Relaxed structures from a DFT study of the reaction Si-H + H2 → Si-H + H2 of one molecule with one Si-H bond in hydrogenated amorphous silicon nitride (SiN:H) with 20% H (modelled as Si44N62H26)

They can include metastable forms, forms that only their symmetry keeps from distorting, and reference structures, such as a clean host or a free molecule. Many lattices were held, and may come from another functional. Learned potentials proposed many of the starting structures, and made any amorphous part.

A cell of the film with the gas or its products, at a minimum along the reaction's path (28 H, 62 N and 44 Si atoms), relaxed in r2SCAN+rVV10:
134
Lattice="11.3956 -0.1484 0.1518 -0.1483 11.091 -0.0746 0.1514 -0.0749 10.7624" pbc="T T T"
N 1.522 4.78 0.104
N 7.667 5.64 0.214
N 1.609 10.512 0.347
Si 8.619 2.401 0.417
N 9.84 1.199 0.536
N 5.606 3.985 0.466
Si 3.851 7.229 0.493
N 6.038 10.227 0.463
H 2.61 10.525 0.539
Si 11.028 2.399 0.738
N 9.746 3.608 1.002
Si 6.665 6.895 0.954
N 7.219 1.699 1.105
H 3.634 5.91 1.087
N 0.762 7.425 1.124
Si 7.56 9.719 1.115
Si 0.754 9.276 1.257
N 10.574 9.867 1.332
N 3.293 3.057 1.475
Si 8.814 4.987 1.467
H 3.532 8.291 1.475
Si 1.712 3.867 1.572
N 7.629 8.115 1.691
N 0.731 2.415 1.861
Si 5.972 4.46 2.164
N 9.654 6.275 2.236
N 5.776 6.181 2.284
Si -0.005 6.422 2.342
N 8.082 10.747 2.444
N 0.639 4.834 2.545
N 7.688 4.279 2.595
H 5.049 0.077 2.775
Si 7.207 1.117 2.753
Si 9.783 10.345 2.81
N 5.408 1.02 2.944
Si 4.111 2.233 2.875
N 1.315 9.273 2.869
Si 8.701 7.578 2.989
H 1.702 10.169 3.143
Si 0.968 1.561 3.282
N 5.023 3.666 3.425
N 2.725 1.373 3.525
N 9.803 8.788 3.567
N 11.219 0.145 3.718
H 5.192 8.313 3.745
Si 5.838 6.982 3.847
N 0.204 7.029 3.913
Si 0.053 8.693 3.913
N 7.915 2.015 4.097
Si 0.174 4.167 4.09
Si 8.211 3.784 4.18
N 7.54 7.173 4.208
H 2.958 0.896 4.401
N 0.469 2.559 4.57
N 9.864 4.354 4.772
Si 5.318 4.344 5.01
N 1.501 4.888 4.96
N 4.92 6.077 5.069
H 7.867 6.766 5.084
N 7.026 4.376 5.309
Si 1.084 6.483 5.252
Si 10.872 10.874 5.336
N 9.316 0.009 5.435
N 0.266 9.45 5.436
N 2.403 7.515 5.532
Si 8.031 1.183 5.636
H 6.908 10.156 5.584
H 1.873 4.425 5.788
H 2.747 10.158 6.009
H 8.798 10.37 5.967
N 6.918 -0.057 6.161
Si 1.813 9.031 6.2
Si 0.615 2.387 6.259
H 5.009 2.455 6.338
N 4.647 3.414 6.326
Si 3.827 6.768 6.25
Si 10.213 4.887 6.455
N 0.224 0.744 6.65
H 2.011 2.58 6.746
N 11.325 6.261 6.709
H 4.351 0.032 6.946
N 7.803 2.413 6.915
Si 7.379 4.116 6.981
N 11.046 3.487 7.083
H 9.645 9.15 7.091
N 8.736 5.145 7.271
N 4.225 8.059 7.341
N 3.529 5.484 7.399
H 5.209 8.233 7.567
N 4.896 0.401 7.725
N 9.264 9.863 7.716
Si 6.31 10.851 7.732
Si 4.514 4.167 7.904
Si 0.177 7.451 7.932
N 1.584 8.521 7.852
H 2.408 1.161 7.981
H 11.447 3.775 7.976
Si 10.567 0.059 8.116
H 10.223 2.279 8.082
H 8.735 5.759 8.081
H 3.17 5.929 8.249
H 10.398 8.111 8.223
H 1.47 4.284 8.341
N 6.236 4.423 8.359
N 9.747 1.458 8.489
Si 8.149 1.927 8.53
N 6.571 9.276 8.515
N 2.514 0.489 8.735
Si 3.118 8.375 8.668
H 8.47 7.623 8.91
Si 8.268 9.09 8.89
N 7.13 0.715 9.094
Si 4.085 0.21 9.205
N 3.673 3.464 9.299
H 10.029 4.11 9.354
H 10.624 4.548 9.428
N 0.197 6.577 9.381
Si 1.941 3.611 9.545
N 11.199 10.596 9.456
N 4.02 9.601 9.57
N 8.107 3.103 9.763
Si 1.344 0.457 9.925
N 2.887 7.154 9.9
N 0.987 2.224 10.046
Si 6.948 4.339 10.012
H 10.689 6.509 10.001
Si 5.607 9.079 9.981
N 8.656 9.773 10.412
N 4.809 1.223 10.457
Si 1.435 6.43 10.523
N 5.623 7.475 10.637
Si 6.441 0.711 10.717
Si 10.094 10.58 10.749
Si 4.415 2.904 10.787

A cell of the film with the gas or its products, at a minimum along the reaction's path (28 H, 62 N and 44 Si atoms), relaxed in r2SCAN+rVV10:
134
Lattice="11.3956 -0.1484 0.1518 -0.1483 11.091 -0.0746 0.1514 -0.0749 10.7624" pbc="T T T"
Si 4.259 2.955 0.073
N 1.518 4.723 0.129
N 7.646 5.624 0.239
Si 8.618 2.383 0.436
N 1.581 10.452 0.366
N 5.605 3.955 0.5
Si 3.805 7.21 0.506
N 6.007 10.211 0.489
H 2.584 10.441 0.546
N 9.828 1.177 0.605
Si 11.021 2.371 0.797
N 9.751 3.614 0.985
Si 6.634 6.877 0.966
N 7.209 1.682 1.124
H 3.607 5.882 1.089
N 0.705 7.39 1.085
Si 7.528 9.705 1.14
Si 0.71 9.231 1.265
N 10.537 9.842 1.362
N 3.276 3.038 1.518
Si 8.795 4.973 1.487
H 3.482 8.261 1.497
Si 1.694 3.851 1.617
N 7.597 8.099 1.707
N 0.711 2.411 1.931
Si 5.952 4.444 2.193
N 5.746 6.164 2.297
N 9.62 6.263 2.264
Si -0.038 6.413 2.343
N 8.048 10.732 2.473
N 7.669 4.261 2.619
N 0.598 4.825 2.562
H 5.021 0.076 2.785
Si 7.181 1.107 2.775
Si 9.752 10.337 2.84
Si 4.084 2.229 2.923
N 1.278 9.25 2.875
N 5.381 1.016 2.97
Si 8.67 7.568 3.009
H 1.657 10.16 3.116
Si 0.934 1.568 3.357
N 4.997 3.665 3.463
N 2.693 1.401 3.61
N 9.765 8.78 3.596
H 5.161 8.316 3.73
N 11.196 0.135 3.754
Si 5.799 6.983 3.847
N 0.193 7.035 3.9
Si 0.019 8.695 3.931
N 7.886 2.004 4.124
Si 0.1 4.173 4.109
Si 8.165 3.776 4.212
N 7.499 7.166 4.221
H 2.928 0.928 4.486
N 0.384 2.571 4.628
N 9.802 4.363 4.796
Si 5.275 4.356 5.045
N 1.388 4.905 5.011
N 4.879 6.095 5.072
H 7.82 6.756 5.096
Si 0.991 6.503 5.288
N 6.979 4.359 5.352
Si 10.841 10.868 5.371
N 9.283 -0.013 5.456
N 0.231 9.446 5.46
N 2.342 7.48 5.616
H 6.853 10.155 5.609
Si 8.009 1.167 5.659
H 1.816 4.386 5.769
H 8.761 10.338 5.973
H 2.674 10.145 6.087
N 6.883 -0.057 6.19
Si 0.522 2.422 6.324
H 4.856 2.437 6.309
Si 3.835 6.803 6.294
Si 1.751 9.009 6.264
N 4.574 3.422 6.352
Si 10.125 4.93 6.476
N 0.172 0.753 6.689
N 11.1 6.399 6.653
H 1.931 2.602 6.768
N 7.82 2.396 6.938
H 4.301 0.003 6.991
Si 7.358 4.078 7.018
H 9.623 9.104 7.119
N 10.96 3.544 7.162
N 4.139 8.157 7.343
N 8.684 5.123 7.354
H 1.239 5.518 7.459
H 1.977 5.498 7.452
N 3.811 5.586 7.542
H 5.115 8.341 7.596
N 9.241 9.823 7.737
N 4.851 0.396 7.755
H 8.499 5.995 7.843
Si 6.268 10.855 7.757
N 1.483 8.495 7.915
H 2.35 1.111 8.002
Si 4.547 4.118 7.96
Si 0.077 7.41 7.993
H 11.287 3.82 8.092
Si 10.539 0.018 8.151
H 10.23 2.241 8.276
H 1.437 4.011 8.36
N 6.247 4.335 8.406
H 3.57 6.051 8.424
H 10.335 8.073 8.478
N 6.526 9.279 8.539
N 9.717 1.402 8.57
Si 8.133 1.913 8.561
Si 3.038 8.389 8.704
N 2.477 0.453 8.766
H 8.384 7.607 8.943
Si 8.223 9.08 8.914
N 7.089 0.719 9.114
Si 4.052 0.2 9.242
N 3.678 3.424 9.344
N 0.179 6.318 9.306
N 11.168 10.557 9.491
Si 1.944 3.514 9.601
N 3.975 9.59 9.612
N 8.13 3.088 9.791
H 10.649 6.005 9.862
N 2.837 7.134 9.911
Si 1.316 0.403 9.965
Si 6.957 4.303 10.045
Si 5.565 9.067 10.009
N 0.98 2.149 10.13
N 8.619 9.77 10.432
N 4.782 1.197 10.501
Si 1.388 6.354 10.502
Si 6.418 0.696 10.744
N 5.582 7.458 10.655
Si 10.063 10.562 10.782

A cell of the film with the gas or its products, at a minimum along the reaction's path (28 H, 62 N and 44 Si atoms), relaxed in r2SCAN+rVV10:
134
Lattice="11.0568 -0.1076 -0.2274 -0.1073 10.9765 0.3192 -0.229 0.3193 11.3428" pbc="T T T"
H 10.836 2.264 0.289
Si 3.013 9.108 0.361
H 2.914 6.754 0.476
N 1.678 1.323 0.565
H 10.16 2.414 0.563
N 5.564 1.507 0.754
N 3.539 7.498 0.801
N 4.345 10.067 0.797
N 8.642 0.845 0.993
Si 4.75 2.989 0.993
N 6.095 4.108 1.015
N 8.885 4.063 1.06
Si 0.7 10.871 1.26
N 0.91 3.817 1.547
N 1.805 9.569 1.52
Si 6.987 0.949 1.558
H 1.433 4.679 1.709
Si 1.929 2.438 1.84
Si 10.371 3.98 1.947
H 10.124 8.836 1.867
N 3.466 3.162 2.097
Si 7.468 3.734 2.066
N 10.742 8.074 2.129
N 10.961 0.148 2.182
H 5.061 5.249 2.341
H 6.59 6.445 2.301
N 6.565 10.34 2.341
Si 9.537 1.058 2.506
Si 3.837 7.18 2.519
H 7.304 9.679 2.543
Si 4.907 10.002 2.466
N 7.093 2.136 2.811
N 10.643 5.4 2.825
Si 1.283 8.626 2.839
N 4.268 5.572 2.908
N 9.933 2.704 3.061
N 2.268 7.272 3.138
N 4.454 0.235 3.234
Si 10.145 6.971 3.233
N 4.875 8.412 3.209
N 1.95 1.53 3.328
Si 3.476 4.186 3.527
N 7.851 4.592 3.516
Si 7.238 6.177 3.598
N 8.546 7.31 3.68
Si 0.933 0.231 3.8
N 8.761 0.379 3.925
Si 3.49 1.403 4.047
H 2.257 7.058 4.131
Si 9.131 3.606 4.332
N 1.277 9.537 4.317
H 5.017 11.02 4.323
Si 7.387 1.428 4.413
N 1.973 4.533 4.405
N 4.258 2.989 4.547
Si 0.462 5.366 4.536
Si 5.616 8.23 4.824
N 6.122 6.585 4.921
N 0.239 7.048 4.918
H 1.901 3.749 5.063
N 8.186 2.614 5.349
N 10.312 4.452 5.276
Si 8.525 7.967 5.281
N 0.288 0.476 5.415
N 7.113 8.986 5.375
N 6.136 0.618 5.523
N 9.894 8.979 5.497
Si 9.621 10.685 5.535
N 3.12 0.654 5.561
Si 0.506 8.614 5.646
H 3.579 8.966 5.707
N 4.545 8.825 6.015
Si 4.722 3.702 6.085
H 3.819 4.854 6.146
N 8.409 6.5 6.258
Si 4.55 0.888 6.52
N 6.298 4.342 6.456
Si 6.726 6.044 6.49
Si 6.989 10.261 6.527
Si 9.656 5.354 6.604
Si 1.58 11.018 6.726
Si 7.59 3.27 6.814
N 8.585 10.838 6.885
N 1.413 9.203 7.115
N 4.447 2.448 7.261
N 8.774 4.247 7.564
H 0.794 5.634 7.627
N -0.106 6.098 7.726
Si 4.688 9.182 7.717
N 7.348 1.924 7.822
N 1.642 0.832 7.926
Si 8.765 0.898 7.897
H 10.031 1.666 7.879
H 3.893 5.507 7.864
N 6.2 6.772 8.012
N 6.362 9.689 8.013
N 3.991 10.71 8.055
H 9.373 3.71 8.187
H 0.743 1.101 8.317
N 3.676 8.016 8.52
Si 4.559 6.544 8.649
H 9.204 8.316 8.609
Si 1.988 8.556 8.748
Si 4.085 2.855 8.92
H 2.977 3.822 8.97
N 9.047 7.387 9.005
Si 10.515 6.483 9.085
Si 2.799 11.196 9.208
Si 6.787 2.232 9.409
Si 7.383 7.085 9.363
N 5.582 3.456 9.581
Si 6.914 10.154 9.622
N 0.879 7.539 9.664
N 8.471 11.019 9.714
N 3.592 1.437 9.862
N 6.197 0.585 9.958
N 2.312 9.772 10.046
N 8.193 2.822 10.215
N 10.168 5.156 10.165
N 7.39 5.577 10.248
H 10.339 1.431 10.318
N 4.667 6.011 10.271
N 6.829 8.537 10.272
Si 5.871 4.867 10.632
H 0.808 7.963 10.592
Si 8.929 1.287 10.666
Si 8.649 4.485 10.683
H -0.067 4.808 10.797
Si 4.791 0.742 10.918
H 1.958 1.766 11.03
H 4.442 6.724 10.977
H 3.758 3.625 11.122
H 6.946 8.419 11.281
H 10.587 10.561 11.371

A cell of the film with the gas or its products, at a minimum along the reaction's path (28 H, 62 N and 44 Si atoms), relaxed in r2SCAN+rVV10:
134
Lattice="11.0568 -0.1076 -0.2274 -0.1073 10.9765 0.3192 -0.229 0.3193 11.3428" pbc="T T T"
Si 2.997 9.1 0.385
H 2.899 6.754 0.525
N 1.779 1.228 0.59
N 5.511 1.522 0.804
N 3.537 7.494 0.835
N 4.32 10.069 0.829
Si 4.686 3.005 1.014
N 8.581 0.906 1.076
N 8.827 4.018 1.105
N 6.042 4.114 1.057
H 1.229 4.458 1.238
Si 0.684 10.859 1.245
N 0.716 3.605 1.47
N 1.753 9.524 1.514
Si 6.927 0.971 1.627
Si 1.875 2.372 1.845
H 10.084 8.823 1.89
Si 10.298 3.934 1.983
N 3.364 3.21 2.076
Si 7.408 3.73 2.118
N 10.699 8.055 2.14
N 10.938 0.166 2.175
H 6.557 6.448 2.341
H 5.045 5.247 2.409
N 6.534 10.348 2.378
Si 4.879 9.998 2.5
Si 9.51 1.061 2.555
Si 3.818 7.178 2.559
H 7.282 9.696 2.57
N 10.618 5.375 2.824
Si 1.243 8.602 2.845
N 7.023 2.147 2.884
N 4.246 5.573 2.964
N 9.89 2.693 3.126
Si 10.109 6.948 3.243
N 2.241 7.263 3.157
N 4.431 0.236 3.264
N 4.849 8.415 3.256
N 1.926 1.514 3.356
Si 3.413 4.187 3.53
N 7.814 4.596 3.558
Si 7.206 6.183 3.639
N 8.52 7.308 3.713
Si 0.904 0.215 3.807
N 8.738 0.377 3.976
Si 3.462 1.395 4.082
H 2.218 7.041 4.148
N 1.236 9.524 4.319
Si 9.089 3.608 4.38
N 1.922 4.516 4.418
H 4.996 11.021 4.351
Si 7.36 1.427 4.465
N 4.213 2.991 4.548
Si 0.422 5.352 4.546
N 0.206 7.037 4.928
Si 5.604 8.247 4.871
N 6.102 6.601 4.966
H 1.855 3.73 5.073
N 10.276 4.459 5.307
Si 8.509 7.969 5.315
N 0.278 0.467 5.431
N 8.154 2.617 5.399
N 7.107 8.997 5.429
N 9.876 8.979 5.537
N 3.113 0.643 5.593
N 6.129 0.615 5.572
Si 9.609 10.687 5.583
Si 0.482 8.604 5.658
H 3.576 8.955 5.798
Si 4.69 3.707 6.088
N 4.553 8.838 6.077
H 3.777 4.851 6.162
N 8.389 6.508 6.294
Si 4.547 0.884 6.549
N 6.263 4.355 6.485
Si 6.706 6.056 6.532
Si 9.631 5.359 6.641
Si 7 10.271 6.589
Si 1.57 11.004 6.741
Si 7.554 3.281 6.856
N 8.597 10.856 6.954
N 1.407 9.191 7.125
N 4.438 2.452 7.271
N 8.735 4.264 7.601
H 0.785 5.671 7.649
N -0.132 6.091 7.771
Si 4.71 9.191 7.78
N 1.636 0.815 7.941
H 10.032 1.724 7.909
N 7.335 1.933 7.868
H 3.886 5.528 7.871
Si 8.776 0.941 7.956
N 6.189 6.788 8.06
N 6.389 9.71 8.086
N 4.003 10.717 8.093
H 9.316 3.738 8.249
H 0.737 1.075 8.337
N 3.673 8.029 8.561
H 9.178 8.331 8.616
Si 4.543 6.551 8.68
Si 1.982 8.564 8.77
Si 4.089 2.866 8.932
H 3.001 3.848 8.972
N 9.027 7.411 9.034
Si 10.491 6.508 9.121
H 0.834 3.28 9.178
Si 2.797 11.198 9.229
Si 7.367 7.114 9.413
Si 6.78 2.25 9.454
N 5.575 3.472 9.611
N 0.866 7.553 9.686
Si 6.953 10.197 9.699
H 0.649 2.963 9.829
N 8.518 11.114 9.812
N 3.594 1.446 9.875
N 6.205 0.609 10.024
N 2.306 9.778 10.069
N 8.176 2.871 10.243
N 10.123 5.209 10.227
N 7.358 5.617 10.317
N 4.631 6.013 10.3
N 6.85 8.575 10.336
H 0.799 7.98 10.613
Si 8.613 4.52 10.742
H -0.136 4.722 10.678
Si 5.842 4.881 10.675
Si 8.918 1.394 10.796
H 10.347 1.718 10.805
Si 4.775 0.75 10.956
H 4.402 6.728 11.005
H 2.085 1.667 11.069
H 3.727 3.626 11.12
H 6.954 8.44 11.343
H 10.579 10.602 11.32

A cell of the film with the gas or its products, at a minimum along the reaction's path (28 H, 62 N and 44 Si atoms), relaxed in r2SCAN+rVV10:
134
Lattice="11.0568 -0.1076 -0.2274 -0.1073 10.9765 0.3192 -0.229 0.3193 11.3428" pbc="T T T"
Si 2.996 9.093 0.393
H 2.897 6.746 0.532
N 1.783 1.216 0.604
N 5.511 1.513 0.81
N 3.536 7.486 0.841
N 4.321 10.059 0.835
Si 4.686 2.996 1.02
N 8.584 0.896 1.081
N 8.83 4.007 1.111
N 6.044 4.105 1.063
H 1.24 4.467 1.289
Si 0.684 10.849 1.256
N 0.723 3.605 1.475
N 1.754 9.515 1.524
Si 6.928 0.962 1.631
Si 1.877 2.366 1.851
H 10.086 8.812 1.895
Si 10.3 3.923 1.989
N 3.366 3.202 2.085
Si 7.41 3.719 2.123
N 10.7 8.044 2.148
N 10.935 0.149 2.186
H 6.559 6.439 2.348
H 5.047 5.239 2.416
N 6.535 10.339 2.382
Si 4.88 9.988 2.505
Si 9.511 1.05 2.563
Si 3.82 7.169 2.565
H 7.284 9.687 2.575
N 10.62 5.364 2.831
N 7.025 2.136 2.89
Si 1.244 8.591 2.854
N 4.248 5.565 2.971
N 9.892 2.682 3.133
N 2.242 7.252 3.164
N 4.433 0.226 3.271
Si 10.11 6.937 3.25
N 4.851 8.406 3.261
N 1.927 1.501 3.357
Si 3.416 4.179 3.538
N 7.816 4.586 3.563
Si 7.207 6.172 3.645
N 8.521 7.298 3.72
Si 0.904 0.203 3.815
N 8.738 0.366 3.983
Si 3.463 1.385 4.087
H 2.22 7.029 4.155
N 1.238 9.512 4.328
Si 9.09 3.598 4.385
N 1.924 4.506 4.426
H 4.997 11.01 4.358
Si 7.361 1.417 4.471
N 4.215 2.981 4.554
Si 0.423 5.342 4.554
N 0.207 7.027 4.934
Si 5.605 8.236 4.877
N 6.103 6.59 4.972
H 1.86 3.723 5.085
N 10.275 4.45 5.313
Si 8.51 7.959 5.322
N 0.278 0.458 5.438
N 8.154 2.607 5.405
N 7.107 8.986 5.436
N 9.877 8.969 5.544
N 3.112 0.634 5.598
N 6.129 0.604 5.578
Si 9.609 10.677 5.59
Si 0.483 8.593 5.667
H 3.576 8.944 5.804
Si 4.693 3.697 6.093
N 4.553 8.827 6.083
H 3.781 4.842 6.167
N 8.39 6.498 6.301
N 6.266 4.345 6.491
Si 6.707 6.046 6.538
Si 4.547 0.874 6.554
Si 9.632 5.349 6.647
Si 7 10.261 6.596
Si 1.571 10.994 6.747
Si 7.556 3.271 6.863
N 8.597 10.845 6.961
N 1.407 9.181 7.133
N 4.44 2.443 7.276
N 8.738 4.253 7.608
H 0.783 5.657 7.66
N -0.132 6.085 7.777
Si 4.71 9.181 7.787
N 1.635 0.807 7.947
H 10.032 1.713 7.916
N 7.335 1.923 7.875
H 3.885 5.519 7.879
Si 8.776 0.931 7.963
N 6.189 6.779 8.066
N 6.388 9.701 8.093
N 4.001 10.707 8.098
H 0.735 1.063 8.342
H 9.324 3.726 8.251
N 3.673 8.02 8.568
H 9.175 8.316 8.605
Si 4.543 6.542 8.687
Si 1.982 8.555 8.778
Si 4.093 2.854 8.937
H 3.005 3.838 8.975
N 9.026 7.401 9.037
Si 10.491 6.499 9.127
H 0.957 3.261 9.176
Si 2.797 11.19 9.235
Si 7.367 7.105 9.419
Si 6.781 2.239 9.461
N 5.576 3.462 9.617
H 0.498 3.006 9.706
N 0.865 7.545 9.693
Si 6.952 10.188 9.707
N 8.518 11.105 9.82
N 3.597 1.438 9.876
N 6.204 0.6 10.033
N 2.306 9.77 10.076
N 8.176 2.862 10.25
N 10.124 5.204 10.236
N 7.359 5.608 10.323
N 4.632 6.003 10.307
N 6.85 8.565 10.342
H 0.798 7.971 10.621
Si 8.615 4.511 10.748
H -0.128 4.742 10.726
Si 5.843 4.872 10.681
Si 8.919 1.384 10.802
H 10.349 1.712 10.808
Si 4.771 0.743 10.963
H 1.978 1.723 11.038
H 4.401 6.718 11.012
H 3.727 3.618 11.127
H 6.952 8.43 11.35
H 10.582 10.597 11.327
